Relaxed point defects in Rb2CoAs2O7 (P-421m)

Each is one defect in a periodic cell, named by the atoms that it adds and removes. Nearby atoms may have rearranged, and its site needn't be the most stable one. Unless it was free, the lattice is the bulk crystal's, which may come from another functional.

One O vacancy (As12Co6O41Rb12), relaxed in r2SCAN+U:
71
Lattice="0 8.295 6.1015 8.295 0 6.1015 0 0 -18.3045" pbc="T T T"
Rb 2.86 1.335 -15.143
O 0.664 1.589 -13.257
O 2.572 3.526 -13.248
As 1.164 3.002 -12.471
Co 0.022 0.02 -12.212
As 5.323 1.183 -11.962
O 6.763 0.737 -11.198
O 4.752 2.574 -11.19
O 3.471 5.733 -11.175
O 1.562 7.681 -11.181
O 1.165 2.991 -10.827
Rb 1.347 5.513 -9.211
Rb 2.762 1.327 -9.11
Rb 6.798 2.825 -9.15
Rb 5.527 6.926 -9.12
O 5.29 1.153 -7.497
O 2.998 7.147 -7.512
O 0.641 1.573 -7.129
O 2.579 3.484 -7.146
O 5.701 4.805 -7.111
O 7.614 6.74 -7.112
O 0.003 4.159 -7.008
O 8.281 4.164 -7.02
As 1.167 2.983 -6.361
As 7.113 5.324 -6.34
Co 4.13 4.129 -6.101
As 5.312 1.15 -5.851
As 3.001 7.132 -5.865
O 4.214 8.253 -5.204
O 6.752 0.688 -5.099
O 4.78 2.559 -5.085
O 3.474 5.704 -5.1
O 1.601 7.679 -5.095
O 1.186 2.986 -4.718
O 7.121 5.31 -4.696
Rb 6.93 2.799 -3.103
Rb 1.383 5.471 -3.082
Rb 2.805 1.392 -2.978
Rb 5.507 6.938 -2.975
O 5.332 1.178 -1.381
O 2.987 7.134 -1.389
O 0.695 1.58 -1.042
O 2.586 3.471 -1.032
O 5.725 4.836 -1.005
O 7.659 6.743 -1.012
O 0.022 4.144 -0.912
As 7.143 5.333 -0.233
Co 0.013 0.046 -0.054
As 1.215 2.949 -0.109
Co 8.291 0.013 0.014
Co 4.13 4.149 -0.048
As 5.32 1.19 0.264
As 2.978 7.121 0.256
O 4.153 0.015 0.924
O 4.202 8.233 0.919
O 6.73 0.68 1.043
O 4.79 2.601 1.029
O 3.43 5.683 1.022
O 1.584 7.683 1.028
O 7.159 5.336 1.411
Rb 6.997 2.795 3.019
Rb 1.328 5.656 3.058
Rb 5.53 6.935 3.15
O 5.309 1.177 4.696
O 2.99 7.153 4.718
O 5.722 4.814 5.129
O 7.634 6.733 5.136
As 7.178 5.274 5.868
Co 4.141 4.171 6.103
As 2.978 7.157 6.363
O 7.205 5.236 7.525
